Relaxed structures: amorphous SiO2/HfO2 with an oxide layer of 50% Po and 50% Y

Each slab has the added oxide between SiO2 below and HfO2 above. Learned potentials melted, quenched and relaxed it. DFT then relaxed only its middle, for up to 12 steps.

A slab (Hf24O110Po4Si24Y4), relaxed in r2SCAN:
166
Lattice="10.5 0 0 0 10.5 0 0 0 30" pbc="T T F"
O 4.976 3.59 5.494
O 7.311 4.863 5.546
O 5.118 6.359 5.554
O 6.064 8.851 5.606
O 5.819 0.955 5.695
O 8.28 0.032 5.827
O 8.697 2.614 5.8
O 0.345 1.408 5.873
O 3.318 1.573 5.973
Si 5.746 4.946 6.011
Si 4.845 2.131 6.246
O 3.46 8.271 6.209
Si 6.719 10.214 6.231
O 9.864 5.05 6.304
Si 5.002 7.804 6.284
Si 9.296 1.217 6.376
Si 8.514 4.124 6.358
Si 1.825 1.175 6.55
O 1.703 10.051 6.556
O 1.164 7.209 6.761
Si 2.095 8.552 7.036
Si 0.31 5.913 7.335
O 5.679 4.941 7.643
O 1.847 2.175 7.838
O 5.481 2.404 7.756
O 7.958 3.794 7.855
O 5.318 7.782 7.884
O 6.62 9.999 7.868
O 9.252 0.925 8.006
O 1.253 4.799 8.068
Si 6.4 3.652 8.327
O 9.771 6.56 8.361
O 2.117 8.838 8.635
Si 1.799 3.466 8.817
Si 5.643 9.071 8.817
O 8.858 8.914 9.035
O 4.357 10.012 9.135
Si 8.975 0.033 9.321
O 3.095 3.913 9.626
Si 9.558 7.541 9.658
Si 2.876 9.762 9.728
O 6.294 3.863 9.893
O 2.304 0.741 9.991
O 0.726 2.861 9.978
O 7.693 0.597 10.142
O 10.285 0.293 10.232
O 6.218 8.477 10.186
O 8.366 6.926 10.61
O 0.44 7.471 10.553
Si 0.948 1.305 10.687
O 2.863 6.32 10.73
O 8.686 2.815 10.862
Si 3.066 4.738 11.05
O 2.667 8.937 11.104
Si 7.189 7.871 11.333
Po 9.841 4.324 11.44
Si 1.898 7.498 11.391
Si 7.771 1.571 11.451
Si 5.959 3.704 11.46
O 4.449 4.232 11.728
O 6.279 2.147 11.793
O 1.808 4.345 11.999
O 7.897 9.066 12.075
O 1.105 1.462 12.247
O 6.995 4.591 12.348
O 6.333 7.024 12.394
O 8.484 0.938 12.716
O 10.335 9.474 12.909
O 1.902 7.399 12.975
Si 8.828 9.87 13.153
O 9.869 3.823 13.269
Si 6.537 5.771 13.433
Y 1.386 3.022 13.779
Y 1.714 9.89 13.835
O 5.148 5.407 14.134
O 2.661 1.396 14.431
O 7.745 5.971 14.486
O 8.255 9.719 14.644
Y 3.378 6.862 14.69
O 3.32 8.958 14.997
O 9.735 7.491 15.464
O 0.541 10.277 15.62
O 4.942 0.544 15.839
Si 8.768 6.225 15.797
O 1.587 3.296 15.924
O 5.246 7.333 15.857
O 7.124 3.556 16.091
O 9.724 4.954 16.077
O 4.451 3.169 16.294
Po 3.034 1.77 16.409
Y 5.827 5.189 16.417
Po 9.451 9.345 16.356
Hf 6.346 1.865 16.52
O 2.458 6.477 16.534
Hf 4.797 9.104 16.471
O 7.746 6.565 17.026
O 7.678 0.505 17.08
Hf 0.354 4.058 17.443
O 3.386 8.952 17.838
O 0.219 8.443 18.102
Hf 1.951 7.351 18.215
O 6.022 9.015 18.261
O 5.678 1.69 18.357
O 1.394 2.429 18.43
O 5.624 5.687 18.52
O 0.826 5.593 18.579
O 9.508 3.621 18.83
Hf 7.367 0.018 19.04
O 9.453 0.385 19.047
Hf 7.067 7.172 19.001
O 8.306 8.757 19.573
O 3.22 6.755 19.676
O 8.338 5.951 19.811
O 1.95 9.066 19.851
O 3.571 0.827 19.972
O 7.633 1.858 20.049
O 3.639 3.547 20.024
Po 3.962 9.214 19.972
Hf 10.42 9.231 19.981
Hf 9.551 2.074 20.126
Hf 5.393 2.133 20.246
Hf 2.152 2.23 20.2
Hf 4.638 5.456 20.234
Hf 10.105 5.49 20.255
O 5.947 0.176 20.705
O 5.838 7.17 20.676
O 0.312 7.289 20.725
O 0.675 0.67 20.77
O 0.608 3.643 20.811
O 6.007 3.941 20.828
O 4.58 2.086 22.401
O 9.831 2.082 22.4
O 4.582 5.579 22.395
O 9.829 5.584 22.395
O 4.579 9.096 22.393
O 9.828 9.095 22.392
O 1.855 2.084 22.599
O 7.105 2.081 22.589
O 1.852 5.582 22.593
O 7.103 5.577 22.596
O 1.853 9.086 22.589
O 7.102 9.081 22.593
Hf 0.736 0.334 22.884
Hf 5.986 0.332 22.881
Hf 0.739 3.831 22.887
Hf 5.987 3.828 22.886
Hf 0.74 7.334 22.879
Hf 5.992 7.33 22.883
Hf 3.323 2.083 23.986
Hf 8.57 2.079 23.982
Hf 3.325 5.582 23.978
Hf 8.575 5.578 23.981
Hf 3.324 9.086 23.977
Hf 8.575 9.083 23.978
O 4.616 7.335 24.348
O 9.867 7.335 24.349
O 2.171 0.331 24.41
O 4.613 0.334 24.355
O 7.419 0.332 24.407
O 9.862 0.331 24.356
O 2.174 3.835 24.413
O 4.615 3.833 24.359
O 7.422 3.827 24.411
O 9.862 3.833 24.355
O 2.178 7.334 24.401
O 7.428 7.329 24.407

A slab (Hf24O110Po4Si24Y4), relaxed in r2SCAN:
166
Lattice="10.5 0 0 0 10.5 0 0 0 31" pbc="T T F"
O 4.485 0.013 5.499
O 4.401 7.62 5.561
O 4.502 2.638 6.045
O 2.312 8.982 6.139
Si 3.951 9.093 6.098
O 3.802 5.15 6.241
Si 5.057 1.201 6.496
O 6.688 1.162 6.661
Si 4.222 6.594 6.842
O 2.048 3.235 6.873
Si 3.596 3.694 6.889
O 0.42 6.954 7.276
Si 1.615 8.083 7.348
O 8.996 0.065 7.548
O 10.227 4.294 7.498
O 5.656 6.439 7.585
O 4.698 9.013 7.561
O 8.428 6.353 7.774
O 2.917 7.122 7.757
Si 7.608 0.792 7.977
O 4.47 0.941 8.013
Si 0.862 3.185 7.973
Si 9.959 5.845 8.015
O 0.916 9.347 8.149
O 0.477 1.61 8.156
Si 10.395 0.1 8.41
O 4.059 3.789 8.437
Si 6.963 6.134 8.477
Si 5.059 10.08 8.709
O 8.03 2.126 8.848
O 6.933 4.547 8.767
O 6.671 10.283 8.876
O 1.39 3.783 9.4
Si 7.197 3.264 9.648
O 10.199 5.795 9.606
Si 4.131 3.101 9.935
O 6.792 6.931 9.871
O 3.34 1.711 10.043
O 10.131 10.484 10.044
O 4.382 9.795 10.107
O 5.736 2.796 10.222
Si 0.791 4.911 10.413
Si 3.534 0.392 10.948
O 8.111 3.716 10.883
O 1.787 6.002 11.066
O 2.053 10.302 11.084
O 0.486 8.289 11.244
O 3.546 3.857 11.279
Si 0.505 9.92 11.304
Si 6.578 6.893 11.482
O 0.12 4.117 11.623
O 5.241 7.737 11.871
O 6.201 5.368 11.956
Si 9.221 3.48 12.054
Si 1.325 7.175 12.086
O 7.919 7.527 12.122
O 4.164 0.623 12.398
O 9.268 1.949 12.4
O 2.676 7.826 12.727
Si 3.082 3.427 12.812
O 0.272 10.297 12.884
O 2.079 2.122 13.038
Po 6.455 3.705 13.035
O 0.232 6.681 13.22
Si 4.25 7.63 13.154
O 8.562 4.286 13.328
O 2.234 4.606 13.521
O 4.464 3.226 13.644
Po 2.5 0.221 13.816
Po 9.137 7.85 13.766
O 4.56 6.365 14.043
O 4.552 8.964 14.084
Y 10.099 1.626 14.346
O 8.015 6.575 14.736
O 6.439 4.343 14.98
Si 1.738 4.488 15.085
O 0.224 3.876 15.208
O 6.301 0.135 15.316
O 1.367 0.934 15.375
O 8.355 2.325 15.433
Si 4.991 9.736 15.449
O 3.772 0.282 15.729
O 1.883 5.962 15.713
Y 5.83 6.42 15.734
Y 8.645 4.518 15.753
O 9.436 10.425 15.787
O 2.696 3.403 15.869
O 10.278 7.918 16.005
Po 4.852 3.107 16.295
Hf 7.699 0.85 16.574
O 5.198 8.521 16.553
Si 9.475 9.106 16.766
O 7.84 9.05 17
O 7.437 5.933 17.125
O 4.811 4.937 17.151
Y 2.174 1.637 17.292
O 6.575 2.384 17.446
Hf 1.302 6.81 17.394
O 3.937 2.708 18.181
O 10.163 9.29 18.238
O 8.738 1.137 18.295
O 10.088 6.436 18.338
Hf 6.259 8.597 18.34
O 8.754 4.053 18.393
O 1.86 5.133 18.417
O 0.607 2.533 18.457
O 2.349 7.996 18.516
O 1.808 0.192 18.928
O 6.403 10.459 18.896
Hf 7.664 5.714 19.007
Hf 0.187 4.385 19.218
O 5.596 6.593 19.167
Hf 7.562 2.482 19.288
Hf 4.372 4.448 19.253
O 7.784 7.747 19.327
Hf 10.4 0.806 19.503
O 6.369 4.227 19.606
O 4.563 8.919 19.689
Hf 9.694 7.991 19.848
Hf 2.517 9.227 20.068
O 9.292 2.471 20.492
O 9.446 5.767 20.552
O 9.264 9.996 20.602
O 6.295 1.914 20.743
O 3.597 5.642 20.706
Hf 5.585 10.477 20.795
O 0.853 8.463 20.934
O 4.026 3.207 21.038
O 1.064 3.975 20.971
Hf 4.866 7.222 21.005
O 0.948 0.988 21.341
O 3.642 0.25 21.421
O 6.258 8.731 21.591
O 8.919 7.832 21.807
O 3.298 8.076 21.923
Hf 10.447 2.626 22.179
Hf 2.676 4.395 22.185
Hf 5.322 2.629 22.538
O 5.901 6.393 22.537
Hf 9.966 9.614 22.526
Hf 10.068 6.181 22.56
O 6.143 0.564 22.698
O 1.598 5.935 22.843
Hf 2.501 0.844 23.078
O 9.691 4.268 23.124
O 9.65 1.1 23.221
Hf 7.364 7.887 23.159
O 1.749 2.772 23.25
O 7.171 2.975 23.416
O 4.383 4.396 23.352
O 1.216 9.899 23.382
O 0.129 7.81 23.63
Hf 2.221 7.968 23.633
O 8.306 9.566 23.777
O 4.218 1.586 23.902
O 8.427 6.309 23.866
Hf 7.939 1.224 24.336
O 3.337 9.7 24.334
Hf 5.257 10.151 24.315
Hf 5.025 6.109 24.375
O 5.823 8.179 24.486
Hf 8.063 4.351 24.55
O 3.271 6.84 24.877
O 6.409 5.11 25.349
O 6.497 0.532 25.506
O 8.662 2.696 25.455

A slab (Hf24O110Po4Si24Y4), relaxed in r2SCAN:
166
Lattice="10.5 0 0 0 10.5 0 0 0 29" pbc="T T F"
O 0.985 2.749 5.023
O 1.237 5.369 5.15
O 4.037 5.784 5.221
O 2.121 0.061 5.397
O 10.129 0.573 5.398
O 2.299 7.861 5.375
O 9.185 4.072 5.606
Si 1.067 1.28 5.732
Si 0.334 4.105 5.72
O 6.572 4.59 5.709
Si 2.515 6.272 5.698
O 8.583 8.67 5.702
O 7.373 2.01 5.785
O 6.233 7.219 5.769
Si 5.492 5.781 6.035
Si 7.741 3.559 6.237
O 6.373 9.893 6.242
Si 1.964 9.177 6.272
Si 9.562 9.841 6.31
Si 7.108 8.425 6.401
Si 7.122 0.737 6.8
O 0.416 9.106 6.822
O 8.574 0.166 7.327
O 1.441 1.63 7.301
O 0.587 4.054 7.321
O 2.531 6.176 7.315
O 5.068 5.57 7.595
O 2.905 9.26 7.598
O 7.752 3.458 7.892
O 3.155 3.699 7.866
Si 1.657 3.068 8.037
O 7.347 8.009 7.961
O 6.284 1.317 8.057
Si 3.575 5.255 8.15
Si 6.88 2.56 8.916
Si 2.724 9.814 9.105
O 3.134 0.874 9.276
Si 7.763 7.924 9.538
O 1.428 2.809 9.627
O 5.683 3.397 9.625
O 1.171 9.662 9.598
O 3.492 5.639 9.695
O 9.141 8.758 9.846
O 3.849 9.013 9.93
O 8.069 6.403 10.047
O 7.843 2.022 10.108
Si 2.485 1.834 10.412
O 6.471 8.496 10.355
Si 0.068 8.999 10.601
O 0.859 7.638 11.018
Si 4.987 8.631 10.989
O 3.608 2.739 11.1
Si 5.07 3.34 11.134
Si 3.742 5.854 11.27
O 10.16 5.406 11.495
Si 8.548 5.705 11.455
O 1.944 0.926 11.59
Si 7.688 2.626 11.601
O 7.903 4.224 11.558
O 4.429 7.252 11.618
O 4.856 4.797 11.797
O 2.306 5.667 11.995
Si 0.843 6.376 12.011
O 10.251 9.775 12.013
O 6.107 2.497 12.057
O 5.047 9.687 12.211
O 8.561 1.836 12.659
O 8.121 6.629 12.694
Po 1.29 0 13.274
O 0.559 6.881 13.538
O 0.479 1.821 13.584
Si 5.168 9.552 13.835
Si 9.436 2.136 14.012
O 5.427 7.957 14.202
Y 7.627 7.859 14.338
O 6.661 10.115 14.267
O 9.083 3.63 14.487
O 3.899 10.248 14.514
Po 6.847 4.106 14.804
O 9.065 0.898 15.034
O 4.781 4.366 15.246
O 2.501 5.594 15.274
Po 0.485 5.752 15.281
O 7.062 6.03 15.533
O 1.312 10.44 15.468
Y 4.582 6.576 15.725
O 0.975 3.381 15.937
Hf 2.936 3.572 15.909
Po 7.491 0.376 16.17
O 7.106 2.79 16.282
O 0.43 7.436 16.316
O 8.065 8.899 16.332
O 3.781 1.83 16.356
Hf 2.946 10.332 16.404
O 3.748 8.385 16.465
O 2.721 3.928 17.83
O 8.849 1.136 17.935
Y 0.372 2.656 17.98
O 5.355 6.506 17.966
O 9.028 3.873 18.106
O 2.156 9.172 18.13
O 2.267 1.201 18.167
O 5.636 3.827 18.249
Y 7.297 7.747 18.208
O 5.548 9.129 18.197
O 5.755 1.281 18.28
O 2.252 6.566 18.266
O 9.263 6.681 18.273
Hf 0.559 7.68 18.366
Hf 7.362 2.784 18.516
Hf 4.071 2.506 18.569
Hf 3.88 7.975 18.555
O 0.119 9.352 19.472
O 0.547 4.15 19.599
O 7.586 9.413 19.641
Hf 9.201 5.233 19.685
Hf 5.63 5.261 19.732
Hf 5.704 10.407 19.748
Hf 2.046 10.493 19.743
Hf 9.12 0.171 19.771
Hf 2.256 5.185 19.752
O 7.416 4.141 20.014
O 3.837 9.375 20.032
O 0.382 1.351 20.128
O 3.906 4.026 20.052
O 7.291 6.609 20.12
O 3.902 1.34 20.202
O 7.446 1.453 20.204
O 0.487 6.629 20.188
O 3.967 6.622 20.204
O 5.663 0.227 21.848
O 9.164 0.227 21.844
O 5.661 5.481 21.848
O 2.154 0.224 21.851
O 2.151 5.476 21.852
O 9.158 5.48 21.855
O 5.659 2.752 22.041
O 9.157 2.754 22.042
O 2.166 8.001 22.047
O 5.666 8.004 22.039
O 9.169 8.002 22.047
O 2.156 2.748 22.05
Hf 0.405 1.634 22.334
Hf 3.909 1.636 22.336
Hf 7.41 1.636 22.329
Hf 0.415 6.884 22.341
Hf 3.915 6.887 22.334
Hf 7.415 6.887 22.335
Hf 2.157 4.219 23.436
Hf 5.66 4.221 23.43
Hf 9.158 4.22 23.436
Hf 2.167 9.469 23.436
Hf 5.668 9.469 23.431
Hf 9.168 9.472 23.431
O 0.41 0.258 23.805
O 3.912 0.26 23.804
O 7.419 0.26 23.799
O 0.409 5.509 23.812
O 3.908 5.511 23.802
O 7.406 5.512 23.808
O 0.403 3.067 23.862
O 3.911 3.071 23.861
O 7.407 3.07 23.858
O 0.42 8.317 23.868
O 3.921 8.319 23.862
O 7.415 8.32 23.86

A slab (Hf24O110Po4Si24Y4), relaxed in r2SCAN:
166
Lattice="10.5 0 0 0 10.5 0 0 0 29" pbc="T T F"
O 5.09 1.649 5.093
O 2.459 2.173 5.109
O 3.092 10.142 5.076
O 7.808 2.2 5.358
O 2.63 7.328 5.383
Si 3.602 1.123 5.579
O 6.095 4.151 5.62
O 10.441 2.784 5.673
O 9.418 0.23 5.837
Si 6.279 2.517 5.81
O 2.141 4.635 5.766
O 0.182 6.115 5.829
Si 3.26 8.761 5.926
Si 1.507 3.139 6.005
Si 9.194 1.832 6.135
O 4.846 8.746 6.149
Si 1.749 6.162 6.159
O 8.343 5.433 6.265
O 9.32 8.074 6.393
Si 6.777 5.261 6.61
O 6.265 6.781 6.565
O 7.219 9.412 6.688
Si 9.443 6.507 6.765
Si 8.832 9.543 6.789
Si 6.088 8.315 7.056
O 3.617 1.126 7.209
O 6.202 2.205 7.409
O 2.619 8.9 7.404
O 1.699 2.822 7.6
O 8.988 1.961 7.759
O 1.749 6.509 7.766
O 6.53 4.688 8.11
Si 3.077 2.262 8.236
O 4.138 3.494 8.337
O 9.324 9.931 8.288
O 9.465 6.393 8.396
Si 5.746 3.326 8.487
Si 2.61 7.685 8.478
O 5.972 8.357 8.688
O 3.969 6.852 8.792
Si 9.166 0.92 8.963
O 2.692 1.593 9.642
O 10.446 1.496 9.738
Si 5.21 7.338 9.714
O 7.845 0.981 9.887
Si 9.801 6.22 9.994
O 2.089 8.017 9.965
O 5.961 3.203 10.08
O 5.736 5.932 10.315
Si 1.336 1.344 10.506
O 0.758 5.658 10.46
O 8.708 5.132 10.558
O 9.64 7.606 10.863
Si 5.497 4.46 11.019
O 4.787 8.193 11.028
O 1.315 10.305 10.963
O 5.612 0.206 11.24
Si 7.249 0.299 11.215
O 7.718 9.241 11.214
Po 2.287 6.581 11.536
O 3.995 4.311 11.565
O 1.403 2.437 11.712
Si 8.047 5.214 12.025
Si 8.598 8.145 12.003
Si 4.91 9.474 12.055
O 6.611 4.479 12.202
O 7.709 6.797 12.287
Si 1.786 9.691 12.363
O 7.771 1.046 12.549
O 3.406 9.901 12.479
O 1.417 8.108 12.614
Po 2.851 2.98 13.001
O 8.978 4.637 13.191
O 1.959 4.658 13.411
O 3.7 7.077 13.45
O 5.734 9.152 13.411
O 1.159 0.083 13.505
O 8.992 8.73 13.468
Po 5.641 6.66 14.047
Po 7.54 0.023 14.375
Si 9.072 5.125 14.746
O 1.709 2.287 14.811
O 5.149 4.819 14.754
O 10.472 5.965 14.921
O 9.231 1.019 15.235
O 7.919 6.162 15.178
Y 2.886 8.173 15.283
Hf 0.716 0.557 15.374
O 6.236 1.546 15.356
Y 1.256 4.274 15.636
Y 9.543 7.846 15.64
O 0.828 9.066 15.568
O 9.344 3.822 15.68
O 4.947 7.208 15.872
O 3.18 0.02 16.087
O 2.593 5.959 16.199
O 7.969 9.255 16.256
O 3.72 3.357 16.437
Hf 4.445 1.506 16.5
Hf 4.598 5.168 16.637
Y 7.956 2.495 16.708
O 2.579 8.269 17.506
O 0.759 0.678 17.573
O 6.228 4.262 17.563
O 5.956 0.689 17.742
O 0.976 4.581 17.841
O 10.481 7.326 17.765
Hf 1.899 6.443 18.057
O 6.375 7.973 18.115
Hf 7.396 9.705 18.112
O 8.579 0.966 18.15
Hf 2.414 10.079 18.233
O 3.554 1.35 18.392
O 8.68 3.506 18.63
O 3.891 6.196 18.551
Hf 10.164 0.683 19.322
O 8.977 9.296 19.35
Hf 10.323 4.281 19.425
Hf 7.001 4.396 19.368
Hf 5.026 7.686 19.425
O 3.917 9.509 19.478
Hf 5.082 0.814 19.592
O 8.749 5.787 19.641
Hf 9.736 7.475 19.594
O 1.079 9.732 19.815
O 0.559 2.476 19.922
O 6.225 2.575 19.98
O 0.938 6.167 19.952
O 6.345 9.742 20.013
O 6.173 6.096 20.06
O 4.976 0.826 21.632
O 10.226 0.832 21.62
O 4.971 4.321 21.634
O 10.221 4.327 21.621
O 4.973 7.817 21.634
O 10.223 7.829 21.622
O 2.255 0.826 21.816
O 7.504 0.824 21.826
O 2.251 4.33 21.818
O 7.498 4.322 21.834
O 2.253 7.829 21.818
O 7.501 7.824 21.829
Hf 1.138 2.578 22.1
Hf 6.387 2.572 22.121
Hf 1.137 6.079 22.102
Hf 6.387 6.073 22.12
Hf 1.138 9.578 22.102
Hf 6.39 9.574 22.116
Hf 3.721 0.825 23.213
Hf 8.979 0.825 23.211
Hf 3.72 4.326 23.215
Hf 8.979 4.323 23.213
Hf 3.72 7.825 23.215
Hf 8.977 7.825 23.212
O 2.575 2.577 23.629
O 5.017 2.572 23.593
O 7.831 2.571 23.646
O 10.274 2.578 23.578
O 2.574 6.079 23.634
O 5.018 6.07 23.593
O 7.833 6.076 23.642
O 10.273 6.076 23.579
O 2.574 9.576 23.637
O 5.016 9.574 23.583
O 7.831 9.576 23.642
O 10.272 9.58 23.577

A slab (Hf24O110Po4Si24Y4), relaxed in r2SCAN:
166
Lattice="10.5 0 0 0 10.5 0 0 0 30" pbc="T T F"
O 4.387 8.602 5.496
O 2.157 7.042 5.636
O 7.006 9.18 5.661
O 1.742 9.541 5.714
O 4.971 0.527 5.906
O 9.665 8.575 5.923
Si 2.89 8.423 6.071
Si 5.517 9.542 6.213
O 10.315 5.756 6.316
O 10.125 0.453 6.444
O 5.868 2.868 6.35
O 2.182 4.626 6.375
O 7.888 6.806 6.42
O 8.047 4.34 6.52
Si 8.16 8.385 6.495
Si 0.329 9.527 6.533
Si 1.388 6 6.613
O 3.144 2.26 6.659
Si 4.702 1.822 6.817
O 0.4 2.81 6.834
Si 8.85 5.644 6.984
Si 1.938 3.24 7.138
Si 7.188 3.207 7.242
Si 9.874 1.693 7.415
O 8.286 2.009 7.398
O 3.113 8.473 7.688
O 5.635 9.435 7.826
O 1.496 6.551 8.145
O 8.072 8.752 8.089
O 0.643 9.047 8.071
O 4.987 1.571 8.41
O 8.966 5.626 8.608
Si 1.843 8.073 8.612
O 1.97 3.516 8.723
O 6.578 3.609 8.712
O 10.328 1.296 8.9
Si 6.776 9.222 8.953
Si 5.431 2.711 9.49
O 7.208 10.498 9.842
O 4.153 3.529 10.044
O 6.198 8.196 10.009
O 2.308 8.105 10.115
Si 2.57 3.224 10.159
Si 8.741 5.339 10.178
Si 0.559 1.17 10.405
O 2.125 1.677 10.409
O 8.503 3.779 10.592
O 7.31 5.987 10.577
O 5.91 1.981 10.84
O 10.185 5.778 10.863
O 4.492 6.528 10.858
Si 6.086 6.951 11.011
Si 6.76 0.679 11.228
O 1.91 4.216 11.24
O 0.44 10.304 11.238
Si 3.205 7.446 11.289
O 10.397 2.288 11.408
Si 8.922 2.774 11.763
Si 0.977 5.408 11.809
O 8.066 1.385 11.925
O 2.066 6.596 12.102
O 3.747 8.682 12.139
O 6.099 10.171 12.3
O 6.283 7.356 12.55
O 3.892 0.631 13.015
Si 4.645 9.712 13.022
O 8.821 3.45 13.247
O 8.433 6.052 13.169
O 0.386 5.013 13.258
Po 10.377 10.411 13.423
Si 9.367 4.929 13.844
Si 7.141 6.839 13.852
O 1.061 1.393 14.202
Po 3.122 2.095 14.321
O 0.97 9.098 14.311
O 4.701 9.062 14.501
O 7.736 8.162 14.575
Po 7.002 1.723 14.666
O 6.257 5.819 14.705
O 5.234 2.704 14.755
Po 2.913 7.147 15.116
O 9.302 5.044 15.413
O 9.229 0.219 15.52
O 3.053 3.753 15.681
O 6.314 0.35 15.92
O 3.175 0.78 15.882
O 1.414 6.197 16.006
O 7.801 2.729 16.139
Y 5.425 4.52 16.255
Hf 7.987 9.212 16.267
O 4.007 6.197 16.48
O 2.83 8.623 16.547
Hf 4.589 9.865 16.473
Y 0.956 10.09 16.467
O 9.552 8.302 17.03
O 6.109 8.474 16.98
Hf 2.19 4.736 17.215
Hf 9.017 4.963 17.395
O 7.029 5.708 17.548
O 0.339 1.226 17.745
Hf 8.967 1.67 17.716
O 0.354 4.07 17.758
O 7.995 10.471 18.022
O 4.153 4.155 18.131
O 8.154 3.471 18.412
O 4.208 9.922 18.429
Hf 6.308 7.247 18.511
O 0.983 9.334 18.526
O 2.271 5.865 18.851
O 9.576 6.139 18.851
Y 2.74 8.091 19.141
Hf 9.86 8.157 19.091
O 7.772 8.209 19.334
O 4.661 6.807 19.515
O 8.971 1.503 19.825
O 2.826 1.641 19.876
Y 0.941 0.624 20.039
O 6.309 1.462 20.028
Hf 4.129 4.883 19.954
Hf 7.614 10.278 20.116
Hf 4.315 0.478 20.224
Hf 0.627 5.346 20.192
O 0.815 7.316 20.212
Hf 7.674 3.087 20.297
O 5.944 4.154 20.61
O 9.529 9.539 20.608
O 9.472 4.125 20.72
O 2.341 4.298 20.732
O 5.872 9.481 20.697
O 2.654 9.605 20.685
O 0.712 0.274 22.332
O 4.211 0.268 22.332
O 7.705 0.272 22.335
O 0.704 5.522 22.336
O 4.204 5.523 22.337
O 7.706 5.52 22.336
O 0.705 2.997 22.53
O 4.207 2.995 22.523
O 7.702 2.994 22.527
O 0.701 8.246 22.53
O 4.205 8.243 22.533
O 7.709 8.242 22.524
Hf 2.456 4.112 22.816
Hf 5.954 4.114 22.818
Hf 9.453 4.112 22.818
Hf 2.454 9.36 22.815
Hf 5.958 9.36 22.817
Hf 9.454 9.362 22.815
Hf 0.706 1.524 23.916
Hf 4.207 1.524 23.914
Hf 7.704 1.526 23.918
Hf 0.7 6.774 23.921
Hf 4.202 6.774 23.923
Hf 7.705 6.776 23.92
O 2.459 0.229 24.287
O 5.958 0.231 24.289
O 9.459 0.235 24.284
O 2.459 2.67 24.339
O 5.953 2.675 24.346
O 9.453 2.675 24.345
O 2.452 5.478 24.292
O 5.952 5.482 24.293
O 9.453 5.482 24.291
O 2.449 7.921 24.345
O 5.958 7.923 24.344
O 9.451 7.926 24.351
